Relaxed point defects in LiTlZn4Mg2S8 (Pmn21)

Each is one defect in a periodic cell, named by the atoms that it adds and removes. Nearby atoms may have rearranged, and its site needn't be the most stable one. Unless it was free, the lattice is the bulk crystal's, which may come from another functional.

S in place of one Li atom (Li3Mg8S33Tl4Zn16, charge -4, atomic moments summing to 0.7 μB), relaxed in r2SCAN+rVV10:
64
Lattice="-7.7701 0 6.3808 -7.7701 0 -6.3808 0 -13.582 0" pbc="T T T"
Mg -7.744 -5.551 -6.345
S -7.963 -13.185 -5.083
S -5.79 -2.419 -4.271
S -9.737 -9.064 -4.108
S -5.787 -9.06 -4.055
S -7.775 -5.649 -3.921
S -7.749 -12.116 -3.299
Zn -9.795 -4.558 -3.337
Zn -5.787 -4.437 -3.306
Li -4.091 -1.114 -3.335
Mg -7.772 -7.978 -3.237
Li -11.518 -1.157 -3.239
Mg -3.908 -7.907 -3.143
Zn -5.654 -11.171 -2.991
Zn -9.804 -11.127 -2.978
Tl -8.108 -1.515 -2.99
S -1.545 -10.93 -1.081
S -1.934 -4.68 -1.023
S -9.732 -4.452 -0.97
S -3.976 -1.356 -1.018
S -13.598 -4.498 -0.938
S -5.842 -4.443 -0.946
S -13.861 -11.2 -0.791
S -11.669 -7.953 -0.785
S -7.746 -7.956 -0.795
S -11.656 -1.252 -0.835
S -5.539 -11.245 -0.722
S -9.61 -11.126 -0.666
S -3.937 -7.854 -0.723
Zn -2.019 -2.425 -0.359
Zn -13.706 -2.253 -0.157
Tl -11.775 -12.383 -0.073
Li -7.564 -12.345 -0.104
Zn -1.974 -8.975 -0.105
Mg -11.661 -5.62 -0.095
Mg -7.772 -5.612 -0.141
Zn -13.612 -9.077 -0.017
Zn -5.806 -9.149 -0.011
Zn -9.714 -8.959 0.018
Mg -3.915 -5.535 0.016
Zn -5.776 -2.272 0.047
S -7.794 -1.144 0.01
Zn -9.776 -2.304 0.056
Tl -2.964 -12.72 0.261
S -2.416 -2.69 1.879
S -7.754 -12.175 2.326
S -5.893 -9.081 2.339
S -9.727 -8.938 2.318
S -11.694 -5.684 2.333
S -7.772 -5.611 2.302
S -3.973 -5.768 2.434
S -10.03 -2.461 2.352
S -5.627 -2.406 2.382
S -11.625 -12.35 2.508
S -3.888 -12.339 2.848
Tl -7.831 -1.153 2.78
Zn -9.701 -11.176 3.095
Zn -9.746 -4.597 3.057
Zn -5.844 -4.536 3.128
Mg -3.926 -8.034 3.169
Mg -7.77 -7.873 3.221
Zn -5.877 -11.251 3.273
S -7.866 -1.309 5.374
S -7.716 -7.837 5.655

S in place of one Mg atom (Li4Mg7S33Tl4Zn16, charge +2), loosely relaxed in r2SCAN+rVV10:
64
Lattice="-7.7701 0 6.3808 -7.7701 0 -6.3808 0 -13.582 0" pbc="T T T"
Li -7.768 -12.416 -6.355
S -9.702 -9.121 -4.091
S -5.837 -9.12 -4.088
S -7.767 -12.342 -3.981
S -9.802 -2.367 -4.001
S -5.731 -2.362 -4.004
S -7.765 -5.595 -3.657
Zn -9.714 -11.284 -3.215
Zn -5.821 -11.284 -3.213
Mg -7.77 -7.99 -3.197
Li -11.639 -1.119 -3.16
Li -3.893 -1.12 -3.154
Zn -9.727 -4.497 -3.109
Zn -5.804 -4.491 -3.113
Tl -7.768 -1.124 -3.116
S -13.73 -11.204 -0.898
S -9.623 -11.248 -0.89
S -5.915 -11.247 -0.888
S -1.806 -11.203 -0.901
S -13.857 -4.533 -0.919
S -1.676 -4.533 -0.925
S -11.659 -7.975 -0.774
S -7.769 -8.006 -0.764
S -3.88 -7.973 -0.771
S -9.829 -4.456 -0.786
S -5.707 -4.453 -0.79
S -11.684 -1.272 -0.776
S -3.845 -1.274 -0.769
S -7.766 -1.211 -0.586
Mg -7.766 -5.639 -0.191
Li -7.768 -12.46 -0.015
Tl -11.677 -12.388 0.008
Tl -3.86 -12.386 0.007
Zn -13.552 -9.079 -0.014
Zn -9.715 -9.096 -0.039
Zn -5.824 -9.095 -0.037
Zn -1.979 -9.073 -0.02
Mg -11.712 -5.718 0.05
Mg -3.825 -5.713 0.049
Zn -9.734 -2.283 0.044
Zn -5.798 -2.283 0.047
Zn -13.622 -2.131 0.114
Zn -1.905 -2.133 0.118
S -9.737 -9.133 2.288
S -5.804 -9.133 2.29
S -7.765 -5.667 2.296
S -7.768 -12.32 2.37
S -9.822 -2.348 2.377
S -5.715 -2.347 2.379
S -11.658 -12.421 2.543
S -3.879 -12.419 2.542
S -11.668 -5.626 2.48
S -3.866 -5.624 2.479
Zn -9.661 -4.554 2.903
Zn -5.871 -4.551 2.917
Mg -7.771 -7.989 3.026
Zn -9.72 -11.287 3.151
Zn -5.817 -11.287 3.154
Mg -11.665 -7.986 3.171
Mg -3.874 -7.986 3.168
Tl -7.769 -1.107 3.169
S -7.767 -7.93 5.519
S -7.766 -1.144 5.738
S -7.771 -5.523 6.22

S in place of one Mg atom (Li4Mg7S33Tl4Zn16, charge -2), loosely relaxed in r2SCAN+rVV10:
64
Lattice="-7.7701 0 6.3808 -7.7701 0 -6.3808 0 -13.582 0" pbc="T T T"
Li -7.723 -12.475 -6.334
Mg -7.934 -5.928 -6.194
S -9.676 -9.381 -4.253
S -5.854 -9.105 -4.104
S -8.649 -7.02 -4.022
S -5.666 -2.322 -4.016
S -9.938 -2.151 -4.032
S -7.681 -12.394 -3.948
S -7.853 -4.92 -3.948
Mg -11.219 -7.827 -3.284
Zn -9.641 -11.365 -3.191
Zn -5.76 -11.18 -3.235
Mg -3.94 -8.019 -3.234
Tl -7.762 -1.2 -3.173
Zn -5.755 -4.484 -3.097
Zn -9.933 -4.297 -3.127
Li -3.866 -1.104 -3.13
S -1.794 -11.358 -0.953
S -13.667 -11.268 -0.892
S -9.584 -11.27 -0.862
S -5.865 -11.219 -0.875
S -11.567 -8.003 -0.825
S -7.684 -8.016 -0.75
S -3.801 -7.993 -0.787
S -13.744 -4.599 -0.79
S -9.784 -4.486 -0.815
S -5.813 -4.507 -0.787
S -1.947 -4.522 -0.83
S -3.924 -1.29 -0.757
S -11.701 -1.322 -0.744
S -7.796 -1.234 -0.607
Zn -1.852 -9.163 -0.132
Mg -7.802 -5.736 -0.085
Li -7.708 -12.47 -0.039
Tl -11.637 -12.449 -0.004
Tl -3.858 -12.424 0.022
Zn -13.517 -9.098 0.006
Zn -9.597 -9.042 -0.047
Zn -5.783 -9.033 0.011
Mg -11.727 -5.713 -0.023
Mg -3.863 -5.705 0.048
Zn -13.648 -2.431 0.037
Zn -1.978 -2.361 0.026
Zn -9.746 -2.342 0.06
Zn -5.851 -2.35 0.064
S -9.689 -9.12 2.303
S -5.605 -9.025 2.34
S -7.688 -12.298 2.363
S -11.689 -5.644 2.439
S -7.847 -5.619 2.385
S -9.827 -2.367 2.392
S -5.8 -2.376 2.397
S -11.614 -12.431 2.534
S -4.009 -5.498 2.48
S -3.879 -12.439 2.562
Mg -7.671 -7.977 3.029
Zn -9.676 -11.284 3.111
Zn -5.737 -11.173 3.166
Zn -9.751 -4.567 3.219
Tl -7.801 -1.091 3.238
Zn -5.976 -4.548 3.259
Li -4.021 -1.088 3.275
S -7.688 -8.088 5.451
S -7.791 -1.22 5.787

S in place of one Mg atom (Li4Mg7S33Tl4Zn16, charge +1, atomic moments summing to 0.7 μB), relaxed in r2SCAN+rVV10:
64
Lattice="-7.7701 0 6.3808 -7.7701 0 -6.3808 0 -13.582 0" pbc="T T T"
Li -7.768 -12.4 -6.34
S -9.717 -9.143 -4.073
S -5.821 -9.143 -4.072
S -7.768 -12.342 -3.964
S -9.8 -2.389 -4.027
S -5.736 -2.386 -4.028
S -7.765 -5.661 -3.613
Zn -9.725 -11.292 -3.195
Zn -5.811 -11.292 -3.195
Mg -7.769 -8.026 -3.186
Li -11.633 -1.143 -3.171
Tl -7.769 -1.145 -3.155
Li -3.901 -1.142 -3.168
Zn -9.697 -4.527 -3.121
Zn -5.833 -4.524 -3.122
S -13.797 -4.367 -0.984
S -1.736 -4.366 -0.989
S -13.701 -11.247 -0.881
S -9.619 -11.245 -0.87
S -5.918 -11.243 -0.87
S -1.836 -11.248 -0.883
S -11.676 -7.979 -0.762
S -3.861 -7.978 -0.761
S -9.84 -4.464 -0.789
S -5.696 -4.464 -0.79
S -11.663 -1.257 -0.787
S -3.871 -1.259 -0.784
S -7.768 -8.033 -0.745
S -7.767 -1.211 -0.616
Mg -7.767 -5.657 -0.215
Li -7.767 -12.464 -0.01
Tl -11.662 -12.403 0.022
Tl -3.877 -12.403 0.022
Zn -13.605 -9.096 -0.02
Zn -9.728 -9.087 -0.016
Zn -5.809 -9.086 -0.014
Zn -1.932 -9.097 -0.021
Mg -11.756 -5.701 0.028
Mg -3.778 -5.699 0.025
Zn -9.727 -2.29 0.025
Zn -5.807 -2.291 0.025
Zn -13.61 -2.148 0.073
Zn -1.921 -2.15 0.073
S -9.733 -9.133 2.308
S -5.805 -9.133 2.31
S -7.765 -5.682 2.294
S -7.768 -12.313 2.377
S -9.812 -2.339 2.351
S -5.726 -2.338 2.351
S -11.672 -5.623 2.461
S -3.859 -5.622 2.459
S -11.653 -12.437 2.552
S -3.883 -12.437 2.552
Zn -9.658 -4.55 2.914
Zn -5.873 -4.549 2.916
Mg -7.769 -7.998 3.124
Zn -9.724 -11.286 3.173
Zn -5.812 -11.287 3.175
Mg -11.663 -7.979 3.179
Mg -3.873 -7.978 3.177
Tl -7.77 -1.102 3.19
S -7.768 -8.08 5.559
S -7.766 -1.106 5.749
S -7.768 -5.219 6.183

S in place of one Mg atom (Li4Mg7S33Tl4Zn16, charge -1, atomic moments summing to 0.7 μB), loosely relaxed in r2SCAN+rVV10:
64
Lattice="-7.7701 0 6.3808 -7.7701 0 -6.3808 0 -13.582 0" pbc="T T T"
Li -7.737 -12.468 -6.342
Mg -7.811 -5.768 -6.273
S -9.83 -9.408 -4.323
S -6.006 -9.036 -4.061
S -7.714 -12.363 -3.953
S -9.103 -7.467 -3.957
S -9.805 -2.294 -4.033
S -5.637 -2.319 -4.033
S -7.696 -5.343 -3.893
Mg -4.026 -7.978 -3.25
Zn -5.807 -11.133 -3.224
Mg -11.54 -7.871 -3.174
Zn -9.727 -4.455 -3.168
Tl -7.71 -1.189 -3.165
Li -11.65 -1.114 -3.151
Zn -9.637 -11.408 -3.092
Zn -5.71 -4.462 -3.119
Li -3.832 -1.087 -3.142
S -1.805 -11.359 -0.969
S -13.687 -11.246 -0.875
S -5.888 -11.211 -0.871
S -9.601 -11.226 -0.811
S -7.736 -7.99 -0.764
S -3.874 -7.983 -0.796
S -13.646 -4.525 -0.821
S -9.715 -4.476 -0.835
S -5.78 -4.476 -0.803
S -1.912 -4.504 -0.835
S -11.633 -1.283 -0.771
S -3.865 -1.278 -0.761
S -11.638 -7.994 -0.746
S -7.742 -1.202 -0.612
Zn -1.927 -9.154 -0.299
Mg -7.752 -5.708 -0.066
Li -7.722 -12.458 -0.028
Tl -11.659 -12.444 0.006
Tl -3.881 -12.431 -0.005
Zn -9.631 -8.994 -0.003
Zn -5.855 -9.029 -0.005
Mg -11.662 -5.665 -0.011
Mg -3.846 -5.684 0.026
Zn -13.576 -2.361 0.017
Zn -9.687 -2.327 0.038
Zn -1.915 -2.341 0.019
Zn -13.583 -9.097 0.053
Zn -5.8 -2.327 0.051
S -9.753 -9.096 2.34
S -5.736 -9.072 2.34
S -7.714 -12.308 2.361
S -11.623 -5.616 2.441
S -7.771 -5.595 2.404
S -9.786 -2.349 2.371
S -5.726 -2.333 2.378
S -11.67 -12.387 2.54
S -3.941 -5.523 2.469
S -3.859 -12.407 2.556
Zn -9.699 -11.285 3.09
Mg -7.749 -7.94 3.086
Zn -5.781 -11.226 3.186
Zn -9.687 -4.537 3.206
Zn -5.889 -4.493 3.231
Tl -7.757 -1.107 3.23
S -7.742 -8.02 5.529
S -7.742 -1.197 5.776

S in place of one Zn atom (Li4Mg8S33Tl4Zn15, charge +4), loosely relaxed in r2SCAN+rVV10:
64
Lattice="-7.7701 0 6.3808 -7.7701 0 -6.3808 0 -13.582 0" pbc="T T T"
S -9.712 -9.051 -4.071
S -9.875 -2.366 -4.085
S -5.687 -2.39 -4.085
S -5.811 -9.29 -4.018
S -7.766 -5.597 -3.95
S -7.432 -12.195 -3.792
S -5.793 -11.25 -3.188
Mg -7.843 -7.863 -3.153
Zn -9.771 -4.566 -3.216
Zn -5.796 -4.566 -3.197
Li -3.953 -1.12 -3.167
Zn -10 -11.032 -3.084
Li -11.665 -1.154 -3.128
Tl -7.766 -1.691 -3.025
S -5.784 -11.145 -1.134
S -13.726 -11.246 -0.973
S -13.622 -4.467 -0.889
S -5.851 -4.462 -0.881
S -1.946 -4.494 -0.891
S -9.732 -4.449 -0.893
S -9.625 -11.196 -0.844
S -1.771 -11.199 -0.804
S -7.803 -7.951 -0.75
S -3.925 -1.345 -0.82
S -11.651 -7.968 -0.738
S -3.862 -7.927 -0.744
S -11.676 -1.323 -0.74
S -7.79 -1.175 -0.616
Tl -11.693 -12.503 -0.325
Zn -13.584 -9.076 -0.29
Li -7.766 -12.456 -0.115
Tl -3.577 -12.671 0.007
Li -15.449 -12.44 0.027
Zn -9.727 -9.031 0.023
Zn -1.95 -9.017 -0.009
Zn -5.828 -8.776 0.026
Mg -11.677 -5.6 -0.038
Mg -7.801 -5.59 -0.008
Mg -3.898 -5.576 -0.001
Zn -1.921 -2.372 -0.037
Zn -13.692 -2.346 -0.024
Zn -5.881 -2.355 0.061
Zn -9.704 -2.35 0.064
S -7.828 -12.406 2.295
S -9.682 -9.1 2.338
S -5.833 -9.145 2.285
S -11.678 -5.659 2.404
S -7.793 -5.582 2.422
S -3.934 -5.613 2.43
S -9.879 -2.338 2.363
S -5.723 -2.335 2.354
S -3.879 -12.415 2.511
S -11.853 -12.183 2.582
Zn -5.91 -11.324 3.055
Mg -11.548 -7.905 3.237
Mg -7.742 -7.877 3.166
Mg -3.916 -7.905 3.174
Zn -9.742 -4.534 3.168
Zn -5.862 -4.507 3.174
Tl -7.792 -1.254 3.241
Zn -9.444 -11.138 3.286
S -7.763 -7.972 5.639
S -7.812 -1.131 5.785
Mg -7.772 -5.618 6.37

S in place of one Zn atom (Li4Mg8S33Tl4Zn15, charge +2), loosely relaxed in r2SCAN+rVV10:
64
Lattice="-7.7701 0 6.3808 -7.7701 0 -6.3808 0 -13.582 0" pbc="T T T"
S -9.742 -9.055 -4.081
S -5.938 -8.978 -4.075
S -5.679 -2.364 -4.1
S -9.845 -2.318 -4.08
S -7.79 -5.532 -3.977
S -7.685 -12.252 -3.756
Mg -7.882 -7.806 -3.185
Zn -9.767 -4.508 -3.226
Zn -5.805 -4.537 -3.224
Li -11.67 -1.104 -3.174
S -5.967 -11.306 -3.135
Zn -9.898 -11.1 -3.11
Tl -7.738 -1.516 -3.058
S -5.967 -11.212 -1.016
S -13.634 -11.23 -0.85
S -9.636 -11.193 -0.85
S -1.775 -11.197 -0.863
S -13.616 -4.459 -0.888
S -9.732 -4.461 -0.9
S -5.846 -4.46 -0.894
S -1.952 -4.476 -0.888
S -11.683 -7.959 -0.763
S -3.896 -7.965 -0.781
S -7.823 -7.939 -0.763
S -11.657 -1.257 -0.804
S -3.915 -1.312 -0.796
S -7.781 -1.189 -0.607
Tl -3.691 -12.543 -0.057
Zn -13.616 -9.054 -0.07
Zn -13.62 -2.304 -0.059
Li -7.841 -12.473 -0.03
Zn -9.757 -9.037 0.005
Zn -1.952 -9.03 -0.034
Zn -5.862 -8.891 -0.027
Mg -11.675 -5.618 -0.038
Mg -7.793 -5.597 -0.014
Mg -3.901 -5.618 -0.037
Zn -9.747 -2.332 0.009
Zn -1.916 -2.333 -0.036
Tl -11.624 -12.48 0.063
Li -15.457 -12.405 0.051
Zn -5.853 -2.347 0.055
S -7.684 -12.348 2.349
S -5.839 -9.154 2.273
S -9.731 -9.128 2.324
S -9.773 -2.405 2.322
S -11.657 -5.625 2.408
S -7.765 -5.635 2.418
S -3.912 -5.606 2.404
S -5.718 -2.355 2.354
S -3.852 -12.395 2.482
S -11.387 -12.588 2.571
Mg -7.777 -7.951 3.142
Zn -9.58 -11.273 3.166
Zn -5.795 -11.291 3.195
Mg -11.645 -7.932 3.167
Mg -3.94 -7.914 3.163
Zn -9.695 -4.558 3.165
Zn -5.849 -4.524 3.169
Li -11.598 -1.253 3.22
Tl -7.773 -1.17 3.21
S -7.78 -7.967 5.598
S -7.786 -1.127 5.767
Mg -7.776 -5.628 6.342

S in place of one Zn atom (Li4Mg8S33Tl4Zn15, charge +3, atomic moments summing to 0.7 μB), loosely relaxed in r2SCAN+rVV10:
64
Lattice="-7.7701 0 6.3808 -7.7701 0 -6.3808 0 -13.582 0" pbc="T T T"
S -5.821 -8.82 -4.193
S -9.703 -9.083 -4.099
S -5.674 -2.401 -4.08
S -9.84 -2.32 -4.064
S -7.785 -5.553 -3.982
S -7.463 -12.372 -3.737
Mg -7.839 -7.835 -3.203
Zn -5.8 -4.572 -3.222
Zn -9.761 -4.522 -3.229
S -5.811 -11.393 -3.11
Zn -10.009 -11.047 -3.065
Li -3.921 -1.203 -3.116
Li -11.658 -1.148 -3.104
Tl -7.725 -1.589 -3.025
S -5.821 -11.29 -0.996
S -13.736 -11.168 -0.903
S -13.613 -4.469 -0.9
S -5.839 -4.472 -0.898
S -1.939 -4.479 -0.895
S -9.716 -4.442 -0.904
S -9.641 -11.219 -0.827
S -1.799 -11.23 -0.806
S -7.803 -7.976 -0.784
S -3.871 -7.955 -0.78
S -11.637 -7.944 -0.834
S -3.893 -1.348 -0.771
S -11.661 -1.286 -0.718
S -7.764 -1.202 -0.581
Tl -11.743 -12.463 -0.213
Zn -13.587 -8.975 -0.146
Zn -5.831 -8.914 -0.075
Mg -11.659 -5.613 -0.071
Li -7.81 -12.492 -0.044
Zn -9.751 -9.029 -0.013
Zn -1.94 -9.032 -0.047
Mg -7.787 -5.618 -0.042
Mg -3.889 -5.606 -0.038
Zn -1.89 -2.361 -0.014
Zn -13.656 -2.348 -0.021
Tl -3.639 -12.643 0.066
Li -15.456 -12.42 0.062
Zn -5.848 -2.374 0.072
Zn -9.699 -2.347 0.064
S -5.837 -9.155 2.225
S -9.721 -9.119 2.308
S -7.846 -12.374 2.356
S -11.638 -5.592 2.375
S -7.78 -5.593 2.391
S -3.91 -5.596 2.395
S -9.833 -2.329 2.368
S -5.713 -2.342 2.371
S -3.917 -12.416 2.568
S -11.817 -12.361 2.659
Zn -5.928 -11.282 3.126
Mg -7.758 -7.912 3.1
Mg -3.915 -7.913 3.096
Mg -11.571 -7.857 3.183
Zn -9.702 -4.519 3.163
Zn -5.85 -4.527 3.16
Tl -7.766 -1.213 3.25
Zn -9.6 -11.181 3.269
S -7.79 -7.96 5.555
S -7.777 -1.127 5.794
Mg -7.772 -5.635 6.336

S in place of one Zn atom (Li4Mg8S33Tl4Zn15, charge +1, atomic moments summing to 0.7 μB), loosely relaxed in r2SCAN+rVV10:
64
Lattice="-7.7701 0 6.3808 -7.7701 0 -6.3808 0 -13.582 0" pbc="T T T"
Li -7.7 -12.405 -6.297
S -5.834 -8.863 -4.166
S -9.697 -9.079 -4.088
S -5.679 -2.36 -4.091
S -9.858 -2.332 -4.077
S -7.79 -5.529 -3.975
S -7.846 -12.37 -3.705
Mg -7.791 -7.84 -3.239
Zn -9.762 -4.511 -3.228
Zn -5.796 -4.536 -3.234
Li -11.667 -1.097 -3.165
Zn -9.893 -11.146 -3.13
Tl -7.749 -1.473 -3.088
S -6.212 -11.331 -2.967
S -6.077 -11.282 -0.869
S -9.667 -11.188 -0.855
S -1.788 -11.221 -0.862
S -13.605 -4.46 -0.888
S -9.733 -4.456 -0.899
S -5.831 -4.474 -0.899
S -1.94 -4.479 -0.885
S -13.653 -11.215 -0.843
S -3.895 -7.999 -0.785
S -11.649 -7.94 -0.816
S -7.804 -7.941 -0.797
S -3.905 -1.313 -0.81
S -11.657 -1.226 -0.793
S -7.774 -1.22 -0.606
Tl -3.783 -12.509 -0.095
Zn -13.59 -9.018 -0.083
Mg -3.89 -5.648 -0.057
Zn -13.601 -2.298 -0.051
Li -7.944 -12.527 0.026
Zn -1.932 -9.053 -0.041
Zn -9.744 -9.032 -0.015
Zn -5.873 -8.95 -0.043
Mg -11.667 -5.629 -0.035
Mg -7.788 -5.608 -0.037
Zn -5.831 -2.351 0.044
Zn -9.755 -2.323 0.011
Zn -1.923 -2.327 -0.031
Tl -11.652 -12.435 0.138
S -9.684 -9.111 2.305
S -5.809 -9.147 2.27
S -9.77 -2.391 2.33
S -7.659 -12.34 2.373
S -11.624 -5.605 2.41
S -7.752 -5.62 2.401
S -3.905 -5.606 2.385
S -5.715 -2.351 2.351
S -3.87 -12.405 2.466
S -11.373 -12.534 2.589
Mg -7.744 -7.939 3.126
Mg -3.889 -7.921 3.125
Zn -9.568 -11.266 3.16
Zn -5.77 -11.286 3.213
Mg -11.608 -7.927 3.152
Zn -9.678 -4.54 3.167
Zn -5.835 -4.519 3.165
Li -11.595 -1.198 3.197
Tl -7.769 -1.151 3.214
S -7.782 -7.958 5.568
S -7.779 -1.134 5.774
Mg -7.765 -5.636 6.347

S in place of one Tl atom (Li4Mg8S33Tl3Zn16, charge +3), loosely relaxed in r2SCAN+rVV10:
64
Lattice="-7.7701 0 6.3808 -7.7701 0 -6.3808 0 -13.582 0" pbc="T T T"
Li -7.767 -12.447 -6.299
S -9.719 -9.1 -4.104
S -5.82 -9.1 -4.101
S -7.767 -5.693 -3.973
S -9.451 -2.303 -3.909
S -6.092 -2.3 -3.9
S -7.765 -13.011 -3.713
Mg -7.77 -8.011 -3.161
S -7.772 -1.31 -3.205
Li -11.613 -1.138 -3.156
Li -3.919 -1.14 -3.152
Zn -9.636 -4.673 -3.116
Zn -5.898 -4.676 -3.114
Zn -10.216 -10.998 -3.023
Zn -5.318 -11.001 -3.025
S -7.761 -1.41 -1.088
S -13.742 -11.234 -0.863
S -9.619 -11.202 -0.862
S -5.911 -11.2 -0.862
S -1.793 -11.236 -0.867
S -13.602 -4.432 -0.852
S -1.933 -4.434 -0.852
S -11.646 -7.97 -0.777
S -3.887 -7.969 -0.777
S -9.711 -4.538 -0.832
S -5.825 -4.54 -0.832
S -11.692 -1.216 -0.757
S -3.844 -1.213 -0.752
S -7.766 -7.974 -0.736
Li -7.762 -12.537 -0.225
Zn -13.664 -2.256 -0.215
Zn -1.872 -2.257 -0.215
Zn -1.944 -9.052 -0.08
Zn -13.589 -9.05 -0.077
Tl -11.685 -12.346 0.022
Tl -3.848 -12.344 0.023
Zn -9.708 -9.025 0.025
Zn -5.824 -9.024 0.026
Mg -11.692 -5.666 -0.011
Mg -3.844 -5.666 -0.01
Zn -9.874 -2.42 -0.031
Zn -5.658 -2.422 -0.028
Mg -7.769 -5.681 0.067
S -7.767 -12.269 2.217
S -9.735 -9.082 2.341
S -5.804 -9.079 2.342
S -9.809 -2.316 2.269
S -5.729 -2.314 2.273
S -11.677 -5.499 2.432
S -3.859 -5.497 2.432
S -7.77 -5.593 2.487
S -11.568 -12.445 2.55
S -3.969 -12.441 2.555
Tl -7.77 -1.044 3.085
Zn -9.644 -11.245 3.167
Zn -5.894 -11.242 3.171
Mg -11.661 -7.853 3.158
Mg -7.77 -7.937 3.183
Mg -3.876 -7.851 3.158
Zn -9.687 -4.468 3.178
Zn -5.851 -4.468 3.176
S -7.767 -7.964 5.621
S -7.768 -1.076 5.651
Mg -7.767 -5.648 6.334

S in place of one Tl atom (Li4Mg8S33Tl3Zn16, charge +1), loosely relaxed in r2SCAN+rVV10:
64
Lattice="-7.7701 0 6.3808 -7.7701 0 -6.3808 0 -13.582 0" pbc="T T T"
S -9.707 -9.148 -4.079
S -5.834 -9.147 -4.078
S -9.465 -2.299 -4.051
S -7.769 -12.398 -4.048
S -6.053 -2.3 -4.049
S -7.764 -5.662 -3.948
S -7.766 -1.347 -3.305
Zn -9.703 -11.324 -3.22
Zn -5.837 -11.323 -3.22
Mg -7.77 -8.009 -3.2
Mg -3.908 -7.944 -3.208
Zn -9.656 -4.628 -3.117
Zn -5.87 -4.622 -3.118
Li -11.57 -1.111 -3.131
Li -3.961 -1.113 -3.127
S -13.696 -11.211 -0.895
S -9.608 -11.213 -0.892
S -5.934 -11.209 -0.891
S -1.848 -11.212 -0.898
S -11.66 -7.954 -0.765
S -7.771 -7.954 -0.762
S -3.881 -7.953 -0.762
S -13.6 -4.458 -0.823
S -9.71 -4.47 -0.828
S -5.82 -4.47 -0.829
S -1.929 -4.456 -0.825
S -11.65 -1.255 -0.725
S -3.885 -1.252 -0.722
S -7.765 -1.232 -0.515
Zn -13.656 -2.25 -0.176
Zn -1.879 -2.247 -0.192
Li -7.77 -12.466 -0.064
Tl -11.652 -12.378 -0.005
Tl -3.892 -12.375 -0.002
Zn -13.598 -9.061 -0.033
Zn -9.717 -9.057 -0.032
Zn -5.826 -9.054 -0.03
Zn -1.943 -9.062 -0.034
Mg -11.657 -5.647 0.002
Mg -7.764 -5.646 0.02
Mg -3.872 -5.644 0.001
Zn -9.703 -2.316 0.064
Zn -5.828 -2.319 0.066
S -7.769 -12.264 2.335
S -9.73 -9.085 2.302
S -5.812 -9.084 2.303
S -9.866 -2.359 2.385
S -5.667 -2.357 2.385
S -11.648 -12.418 2.537
S -3.894 -12.416 2.537
S -11.676 -5.565 2.455
S -7.763 -5.603 2.464
S -3.852 -5.561 2.454
Tl -7.764 -1.09 3.036
Zn -9.726 -11.249 3.158
Zn -5.814 -11.247 3.16
Mg -7.771 -7.953 3.163
Mg -3.861 -7.943 3.171
Zn -9.692 -4.515 3.214
Zn -5.833 -4.511 3.218
S -7.771 -7.969 5.607
S -7.766 -1.091 5.626
Li -7.772 -12.403 6.347
Mg -7.765 -5.664 6.359

S in place of one Tl atom (Li4Mg8S33Tl3Zn16, charge +2, atomic moments summing to 0.7 μB), loosely relaxed in r2SCAN+rVV10:
64
Lattice="-7.7701 0 6.3808 -7.7701 0 -6.3808 0 -13.582 0" pbc="T T T"
Li -7.767 -12.477 -6.351
S -9.71 -9.112 -4.103
S -5.829 -9.112 -4.101
S -9.503 -2.321 -4.102
S -6.034 -2.32 -4.098
S -7.768 -5.687 -3.956
S -7.767 -13.031 -3.865
S -7.769 -1.357 -3.358
Mg -7.77 -8.002 -3.158
Zn -9.643 -4.593 -3.157
Zn -5.892 -4.594 -3.157
Zn -10.164 -11.052 -3.059
Zn -5.372 -11.053 -3.06
Li -11.551 -1.154 -3.136
Li -3.98 -1.154 -3.135
S -13.719 -11.233 -0.853
S -9.636 -11.191 -0.874
S -5.895 -11.189 -0.873
S -1.816 -11.234 -0.855
S -13.609 -4.458 -0.855
S -9.704 -4.469 -0.862
S -5.831 -4.47 -0.862
S -1.927 -4.459 -0.856
S -11.644 -7.946 -0.774
S -3.891 -7.946 -0.774
S -7.767 -7.966 -0.73
S -11.648 -1.255 -0.747
S -3.884 -1.256 -0.747
S -7.766 -1.209 -0.514
Zn -13.655 -2.262 -0.19
Zn -1.878 -2.264 -0.192
Li -7.765 -12.437 -0.132
Zn -1.953 -9.05 -0.079
Zn -13.581 -9.049 -0.077
Tl -11.674 -12.417 0.002
Tl -3.86 -12.416 0.006
Zn -9.719 -9.027 0.02
Zn -5.815 -9.026 0.021
Mg -11.66 -5.624 -0.024
Mg -7.768 -5.639 0.009
Mg -3.875 -5.625 -0.023
Zn -9.72 -2.34 0.04
Zn -5.811 -2.341 0.039
S -7.768 -12.284 2.282
S -9.74 -9.093 2.342
S -5.799 -9.092 2.344
S -7.769 -5.598 2.446
S -11.682 -5.523 2.426
S -3.854 -5.521 2.427
S -9.858 -2.341 2.351
S -5.677 -2.341 2.351
S -11.57 -12.456 2.549
S -3.967 -12.454 2.553
Tl -7.77 -1.101 3.06
Zn -9.654 -11.261 3.186
Zn -5.884 -11.259 3.188
Mg -11.671 -7.867 3.157
Mg -7.77 -7.935 3.164
Mg -3.868 -7.866 3.157
Zn -9.69 -4.501 3.189
Zn -5.846 -4.5 3.19
S -7.767 -7.973 5.61
S -7.766 -1.102 5.614
Mg -7.767 -5.66 6.354
